Computed properties of Bi3AsSe3O4 (Amm2)

This crystal was modelled from Bi4Se3O4 (Amm2; itself a constructed crystal) by replacing 25% of the Bi by As in an ordered pattern.

We optimised the atoms and lattice with plane-wave r2SCAN in VASP, keeping the symmetry. We then ran G0W0@HSE06 (VASP) on the result. For comparison we relaxed it with PBEsol (VASP) and the machine-learned potential SevenNet-l3i5.

Computing times, on virtual CPUs of a shared Intel Xeon server
Method | k-points | One run
r2SCAN (VASP) | 4×9×9 | not given
r2SCAN (GPAW) | 4×9×9 | 17 min on 8 CPUs
PBEsol (VASP) | 4×9×9 | not given
r2SCAN+rVV10 (VASP) | 4×9×9 | not given
SCAN+rVV10 (VASP) | 4×9×9 | not given
HSE06 (VASP) | 2×5×5 | not given
G0W0@HSE06 (VASP) | 2×3×3 | not given
evGW0@r2SCAN (VASP) | 2×3×3 | not given
SevenNet-l3i5 | n/a | under 1 s on 1 CPU
One run is the wall time to compute the 11-atom cell from scratch, at fixed geometry with those k-points, plus any analysis of its bands, orbitals and charges, which differs between methods.

A machine-learned potential finds that this structure, once disturbed, distorts and gains at least 22 meV per atom. The G0W0@HSE06 gap is rough, as its basis and k-mesh aren't fully converged. Spin-orbit coupling is left out of the properties listed below, though the crystal holds Bi.

Orthorhombic, Amm2 (No. 38), with a = 8.158 Å, b = 3.853 Å, c = 13.595 Å
O 2a (0, 0, 0.5772), 2b (1/2, 0, 0.6076), 4c (0.210, 0, 0.0846)
Se 2a (0, 0, 0.2924), 4c (0.350, 0, 0.3575)
As 2a (0, 0, 0.0218)
Bi 2b (1/2, 0, 0.0088), 4c (0.225, 0, 0.6894)

Bi has 4 O at 2.35 to 2.58 and 4 Se at 3.01 to 3.16 Å; As has 4 O at 1.91 to 2.07 Å.

Property | r2SCAN | G0W0@HSE06 | PBEsol | SevenNet-l3i5
Band gap (eV) | 0.80 | 1.35 | 0.48 | n/a
Formation energy (eV/atom) | −0.811 | n/a | −0.828 | −0.770
Volume per atom (Å³) | 19.43 | n/a | 18.83 | 19.60

In r2SCAN the gap is indirect; the valence edge is mainly Se p; the conduction edge is mainly Bi p. The self-consistent evGW0@r2SCAN in the program VASP gives a band gap of 1.21 eV.

At 0 K, SevenNet-l3i5 finds it unstable, with imaginary vibration at the zone centre (down to 213i cm⁻¹).